Relaxed structures from a DFT study of interstitial Cl in amorphous In-Ga-Zn oxide (In:Ga:Zn = 2:1:2)

They can include metastable forms and reference structures, such as a clean host or a free molecule. Learned potentials proposed many of the starting structures, and made any amorphous part.

A periodic cell (ClGa14In28O91Zn28, charge -1), relaxed in r2SCAN:
162
Lattice="12.6937 0 0 0 12.6937 0 0 0 12.6937" pbc="T T T"
Zn 12.153 4.393 0.11
O 10.007 0.325 0.167
Cl 9.108 5.299 0.216
In 10.459 9.158 0.218
Zn 6.813 9.938 0.255
O 3.895 6.409 0.419
O 7.002 8.044 0.445
O 8.783 10.543 0.378
Ga 5.677 6.649 0.469
O 0.385 12.613 0.521
O 2.748 1.768 1.167
In 2.722 4.8 1.163
In 1.129 10.699 1.212
Ga 4.589 2.051 1.302
O 2.397 9.02 1.296
O 5.802 11.257 1.308
In 11.544 1.175 1.449
O 4.628 3.869 1.512
Ga 9.084 11.977 1.535
In 8.102 2.833 1.675
In 12.243 7.265 1.729
O 12.032 9.726 1.736
O 11.908 5.075 1.891
O 10.104 7.888 1.896
In 8.268 6.945 2.021
O 7.968 0.743 2.092
O 1.607 6.516 2.095
O 6.28 6.187 2.157
O 10.107 2.677 2.342
In 4.059 10.657 2.343
O 5.183 1.022 2.688
Ga 2.841 7.816 2.745
O 4.533 8.716 2.739
O 10.574 12.192 2.705
Ga 6.487 12.298 2.78
O 2.219 11.477 2.875
In 1.931 1.743 3.046
O 2.126 3.833 2.976
Ga 10.672 4.298 3.058
O 8.04 11.231 3.057
O 12.632 1.504 3.206
O 7.176 3.674 3.228
In 5.28 4.681 3.392
O 9.324 5.548 3.372
Zn 11.348 10.444 3.43
In 0.857 5.266 3.71
O 7.714 8.128 3.714
O 3.809 6.4 3.817
O 12.224 7.053 3.822
In 9.248 0.568 4.01
In 5.732 7.619 4.005
O 5.191 11.482 4.044
Zn 10.274 7.255 4.07
O 1.994 8.587 4.321
O 11.884 4.117 4.544
O 10.334 9.154 4.641
In 8.426 9.887 4.557
Zn 1.86 10.729 4.66
In 4.795 0.86 4.778
O 7.253 0.922 4.79
O 4.981 3.059 4.801
O 2.717 1.138 4.878
Zn 6.977 2.86 4.948
Zn 12.029 2.071 4.97
Zn 0.059 8.523 5.025
O 12.583 10.561 5.007
O 10.105 2.04 5.148
Zn 8.226 5.492 5.128
O 6.321 5.843 5.063
O 9.48 11.834 5.581
O 1.302 5.674 5.748
In 2.973 7.306 5.728
O 9.951 6.154 5.806
O 4.929 8.303 5.933
O 7.138 10.434 6.073
In 5.005 10.49 6.232
O 2.973 10.855 6.2
O 7.984 3.827 6.303
In 11.897 5.392 6.349
O 0.118 1.061 6.446
Zn 4.278 3.767 6.444
Ga 1.875 1.508 6.478
Ga 9.53 2.86 6.641
O 12.019 7.612 6.599
In 11.239 11.215 6.604
In 7.558 12.542 6.552
O 5.364 12.636 6.604
O 3.81 5.65 6.826
Zn 5.734 6.66 6.865
O 2.346 3.236 7.034
O 7.908 7.752 7.116
In 10.02 7.731 7.162
O 10.865 3.833 7.436
Ga 2.126 5.044 7.475
O 2.066 8.203 7.452
O 5.252 2.595 7.609
O 8.535 1.669 7.736
O 10.05 9.734 7.811
Zn 2.063 10.278 7.785
In 7.8 9.657 8.015
O 2.429 0.784 8.104
Zn 4.423 0.835 8.063
O 0.192 10.807 8.07
Zn 0.383 7.623 8.182
In 6.983 3.426 8.303
O 6.391 5.497 8.289
O 0.534 5.634 8.297
Zn 0.321 0.103 8.438
O 8.144 11.791 8.409
O 10.984 12.501 8.367
O 5.862 10.548 8.481
Zn 7.89 6.616 8.808
Ga 9.489 0.623 8.975
O 9.909 6.477 9
Zn 2.277 2.624 9.145
O 4.622 7.394 9.186
Zn 2.823 7.97 9.234
O 2.921 4.708 9.316
Zn 11.374 10.091 9.274
In 10.427 4.302 9.411
O 3.116 9.951 9.412
O 5.488 0.605 9.69
O 0.488 3.22 9.74
O 8.389 4.143 9.674
O 12.053 8.242 9.695
O 7.29 8.391 9.716
Ga 6.769 11.992 9.702
In 4.863 5.46 9.81
In 5.298 9.223 9.99
O 10.425 2.113 10.072
O 5.726 3.558 10.301
In 1.123 5.202 10.408
O 8.418 0.292 10.512
O 0.448 0.487 10.476
Ga 10.88 7.058 10.629
Ga 12.188 2.075 10.722
O 3.129 1.994 10.782
Ga 4.967 1.99 10.823
O 1.939 7.23 10.819
O 11.584 5.305 10.89
O 10.894 10.602 11.126
Zn 0.574 8.547 11.249
Zn 2.934 10.488 11.214
O 6.415 10.988 11.225
Zn 7.341 4.256 11.355
Zn 7.73 7.515 11.377
O 9.546 8.005 11.416
O 6.324 5.987 11.498
Zn 9.305 11.611 11.476
Zn 12.373 11.732 11.529
Zn 9.245 1.749 11.67
O 4.402 9.178 11.849
O 1.03 10.303 11.767
In 2.052 0.827 12.125
Zn 5.177 12.103 12.309
O 7.834 2.73 12.386
O 1.352 4.577 12.368
O 11.995 7.666 12.4
Zn 3.022 7.957 12.406
O 5.354 1.342 12.495
O 11.893 2.499 12.491
O 3.253 11.855 12.515

A periodic cell (ClGa14In28O91Zn28, charge -1), relaxed in HSE06:
162
Lattice="12.6937 0 0 0 12.6937 0 0 0 12.6937" pbc="T T T"
Zn 12.178 4.383 0.112
O 10.015 0.341 0.182
Cl 9.087 5.334 0.212
In 10.465 9.155 0.219
Zn 6.831 9.96 0.265
O 3.909 6.402 0.417
O 6.991 8.058 0.447
O 8.804 10.557 0.396
Ga 5.687 6.644 0.459
O 0.402 12.594 0.522
O 2.758 1.723 1.204
In 2.717 4.83 1.172
In 1.145 10.667 1.2
Ga 4.587 2.052 1.321
O 2.346 8.958 1.27
O 5.805 11.269 1.331
In 11.562 1.172 1.446
O 4.593 3.865 1.546
Ga 9.102 11.991 1.546
In 8.136 2.827 1.687
In 12.237 7.269 1.727
O 12.03 9.736 1.726
O 11.902 5.099 1.875
O 10.095 7.897 1.89
In 8.262 6.963 2.023
O 7.994 0.751 2.113
O 6.286 6.188 2.147
O 1.595 6.508 2.114
O 10.137 2.711 2.309
In 4.097 10.678 2.404
O 5.209 1.036 2.704
Ga 2.822 7.822 2.742
O 10.579 12.203 2.719
O 4.503 8.731 2.75
Ga 6.507 12.322 2.794
O 2.23 11.402 2.868
O 2.087 3.857 2.959
Ga 10.675 4.325 3.039
In 1.924 1.796 3.059
O 8.053 11.249 3.076
O 12.642 1.501 3.199
O 7.184 3.669 3.216
In 5.303 4.684 3.384
O 9.322 5.565 3.365
Zn 11.339 10.433 3.427
In 0.842 5.284 3.717
O 7.67 8.151 3.69
O 3.816 6.409 3.81
O 12.21 7.063 3.811
In 9.25 0.527 4.04
In 5.707 7.617 3.994
Zn 10.268 7.265 4.075
O 5.211 11.503 4.059
O 1.98 8.564 4.331
O 11.873 4.133 4.534
O 10.295 9.166 4.631
In 8.391 9.878 4.556
Zn 1.844 10.692 4.665
In 4.793 0.865 4.779
O 7.265 0.91 4.8
O 4.989 3.061 4.792
O 2.725 1.159 4.867
Zn 6.98 2.846 4.933
Zn 12.023 2.067 4.959
O 6.322 5.848 5.046
Zn 0.051 8.502 5.041
O 12.561 10.537 5.021
O 10.103 2.022 5.14
Zn 8.228 5.476 5.116
O 9.468 11.818 5.606
O 1.281 5.681 5.744
In 2.973 7.308 5.725
O 9.943 6.16 5.808
O 4.921 8.305 5.921
O 7.126 10.431 6.08
O 2.979 10.831 6.195
O 7.99 3.815 6.29
In 11.884 5.387 6.342
In 5.002 10.488 6.26
Zn 4.281 3.766 6.435
O 0.143 1.106 6.455
Ga 1.897 1.529 6.48
Ga 9.531 2.849 6.631
O 11.991 7.596 6.609
In 11.208 11.165 6.613
In 7.547 12.531 6.556
O 5.364 12.638 6.596
O 3.799 5.659 6.811
Zn 5.716 6.641 6.845
O 2.363 3.256 7.005
O 7.91 7.776 7.123
In 10.005 7.709 7.186
O 10.844 3.846 7.434
O 2.053 8.182 7.45
Ga 2.123 5.043 7.467
O 5.278 2.608 7.601
O 8.541 1.665 7.728
O 10.04 9.713 7.821
Zn 2.047 10.261 7.779
In 7.795 9.665 8.02
O 2.465 0.82 8.097
Zn 4.454 0.85 8.068
O 0.174 10.811 8.062
Zn 0.374 7.591 8.18
In 6.992 3.435 8.291
O 6.389 5.493 8.283
O 0.535 5.613 8.29
O 10.963 12.503 8.33
Zn 0.282 0.116 8.407
O 8.122 11.793 8.41
O 5.86 10.54 8.487
Zn 7.856 6.649 8.804
Ga 9.491 0.629 8.965
O 9.876 6.47 9.012
Zn 2.285 2.619 9.162
O 4.634 7.381 9.198
Zn 2.839 7.966 9.225
O 2.927 4.711 9.308
Zn 11.374 10.068 9.281
In 10.408 4.302 9.407
O 3.122 9.942 9.387
O 5.505 0.619 9.704
O 8.385 4.1 9.673
O 12.043 8.221 9.693
O 7.289 8.407 9.725
Ga 6.771 11.996 9.718
O 0.506 3.221 9.753
In 4.867 5.45 9.803
In 5.296 9.215 9.983
O 10.439 2.118 10.073
O 5.713 3.561 10.308
In 1.131 5.195 10.401
O 8.446 0.281 10.505
O 0.445 0.489 10.459
Ga 10.87 7.049 10.632
Ga 12.199 2.075 10.721
O 3.13 1.993 10.811
Ga 4.963 1.994 10.84
O 1.93 7.221 10.796
O 11.575 5.298 10.869
O 10.914 10.604 11.129
Zn 2.933 10.481 11.192
O 6.42 11.002 11.237
Zn 0.563 8.524 11.25
Zn 7.336 4.25 11.353
Zn 7.737 7.531 11.392
O 9.556 8.02 11.415
O 6.327 5.99 11.491
Zn 9.338 11.619 11.495
Zn 12.411 11.722 11.521
Zn 9.24 1.746 11.661
O 4.389 9.174 11.817
O 1.042 10.28 11.762
In 2.056 0.826 12.144
Zn 5.177 12.113 12.327
O 7.862 2.748 12.409
O 1.369 4.606 12.365
O 11.986 7.661 12.41
Zn 3.03 7.938 12.392
O 5.356 1.359 12.512
O 11.949 2.484 12.497
O 3.257 11.866 12.468

A periodic cell (Ga14In28O91Zn28), relaxed in r2SCAN:
161
Lattice="12.6937 0 0 0 12.6937 0 0 0 12.6937" pbc="T T T"
Zn 12.182 4.352 0.104
O 10.006 0.338 0.191
In 10.449 9.132 0.212
Zn 6.794 9.945 0.27
O 3.915 6.374 0.363
O 8.789 10.531 0.398
Ga 5.685 6.63 0.485
O 6.997 8.048 0.473
O 0.391 12.585 0.55
O 2.785 1.756 1.181
In 2.741 4.787 1.165
In 1.11 10.663 1.241
Ga 4.617 2.06 1.332
O 2.36 8.975 1.291
O 5.821 11.273 1.345
In 11.562 1.156 1.476
Ga 9.09 11.971 1.549
O 4.646 3.877 1.553
In 12.283 7.248 1.704
In 8.114 2.813 1.781
O 11.861 5.083 1.835
O 12.007 9.695 1.755
O 10.093 7.808 1.858
O 7.945 0.74 2.052
O 1.629 6.485 2.105
In 8.219 7.045 2.072
O 6.323 6.148 2.15
O 10.13 2.645 2.396
In 4.076 10.668 2.364
O 5.187 1.026 2.726
O 4.524 8.71 2.726
O 10.585 12.185 2.716
Ga 2.831 7.817 2.76
Ga 6.499 12.31 2.827
O 2.222 11.444 2.888
O 2.135 3.824 2.981
Ga 10.694 4.289 3.047
In 1.951 1.738 3.058
O 8.07 11.271 3.107
O 12.655 1.491 3.226
O 7.162 3.668 3.3
O 9.294 5.518 3.273
In 5.271 4.685 3.438
Zn 11.351 10.435 3.449
In 0.89 5.263 3.735
O 7.661 8.199 3.732
O 3.818 6.405 3.837
O 12.242 7.04 3.8
In 9.276 0.544 4.038
Zn 10.295 7.221 4.023
In 5.7 7.646 4.045
O 5.195 11.479 4.078
O 1.995 8.576 4.341
O 11.898 4.123 4.531
O 10.328 9.114 4.613
In 8.445 9.911 4.606
Zn 1.866 10.72 4.689
In 4.77 0.845 4.809
O 7.28 0.9 4.797
O 4.967 3.047 4.843
O 2.7 1.122 4.903
Zn 12.043 2.061 4.979
Zn 6.949 2.819 5.001
Zn 0.05 8.512 5.023
O 12.584 10.549 5.025
Zn 8.223 5.446 5.071
O 6.328 5.859 5.066
O 10.125 2.024 5.17
O 9.508 11.826 5.62
O 9.938 6.148 5.742
O 1.304 5.677 5.77
In 2.97 7.313 5.765
O 4.928 8.313 5.972
O 7.154 10.461 6.115
O 2.986 10.858 6.228
O 7.99 3.822 6.305
In 11.893 5.395 6.342
In 5.02 10.505 6.277
O 0.106 1.033 6.469
Ga 1.861 1.504 6.506
Zn 4.266 3.767 6.48
Ga 9.541 2.861 6.646
O 12.015 7.592 6.597
In 11.283 11.26 6.635
In 7.583 12.56 6.595
O 5.383 12.66 6.637
O 3.812 5.659 6.858
Zn 5.768 6.666 6.877
O 2.336 3.237 7.042
In 10.007 7.737 7.11
O 7.9 7.771 7.135
O 10.875 3.846 7.426
Ga 2.122 5.043 7.496
O 2.061 8.207 7.486
O 5.247 2.622 7.669
O 8.555 1.674 7.753
O 10.059 9.735 7.799
Zn 2.083 10.277 7.818
In 7.829 9.683 8.046
O 2.432 0.796 8.136
Zn 4.427 0.848 8.094
O 0.21 10.81 8.096
Zn 0.365 7.63 8.196
In 7.004 3.441 8.299
O 6.408 5.512 8.314
O 0.54 5.644 8.328
O 10.994 12.485 8.445
Zn 0.348 0.093 8.489
O 5.882 10.571 8.513
O 8.166 11.82 8.476
Zn 7.918 6.631 8.818
Ga 9.507 0.658 9.027
O 9.933 6.489 8.983
Zn 2.3 2.628 9.177
O 2.937 4.692 9.334
O 4.646 7.395 9.264
Zn 2.842 7.965 9.251
Zn 11.358 10.113 9.279
In 10.457 4.301 9.405
O 3.141 9.947 9.445
O 5.477 0.613 9.731
O 8.414 4.148 9.666
O 12.037 8.259 9.713
O 7.328 8.43 9.742
Ga 6.773 12.019 9.733
O 0.508 3.223 9.754
In 4.872 5.448 9.822
In 5.311 9.247 10.016
O 10.459 2.138 10.072
O 5.758 3.564 10.356
In 1.139 5.207 10.425
O 0.46 0.471 10.513
O 8.422 0.4 10.578
Ga 10.898 7.038 10.625
Ga 12.215 2.07 10.729
O 3.141 2.003 10.835
O 1.944 7.233 10.828
Ga 4.967 2 10.857
O 11.568 5.283 10.928
O 10.853 10.584 11.147
Zn 0.598 8.575 11.237
Zn 2.972 10.506 11.25
Zn 7.359 4.254 11.327
O 6.455 11.027 11.264
Zn 7.696 7.531 11.379
O 6.411 5.967 11.547
Zn 9.285 11.655 11.503
O 9.536 7.733 11.601
Zn 12.358 11.711 11.553
Zn 9.327 1.834 11.738
O 1.056 10.325 11.781
O 4.443 9.188 11.892
In 2.05 0.808 12.153
O 1.373 4.558 12.373
O 12.027 7.698 12.396
Zn 3.046 7.953 12.407
Zn 5.243 12.175 12.355
O 5.508 1.436 12.536
O 11.91 2.465 12.504
O 8.415 3.291 12.545
O 3.328 11.893 12.513
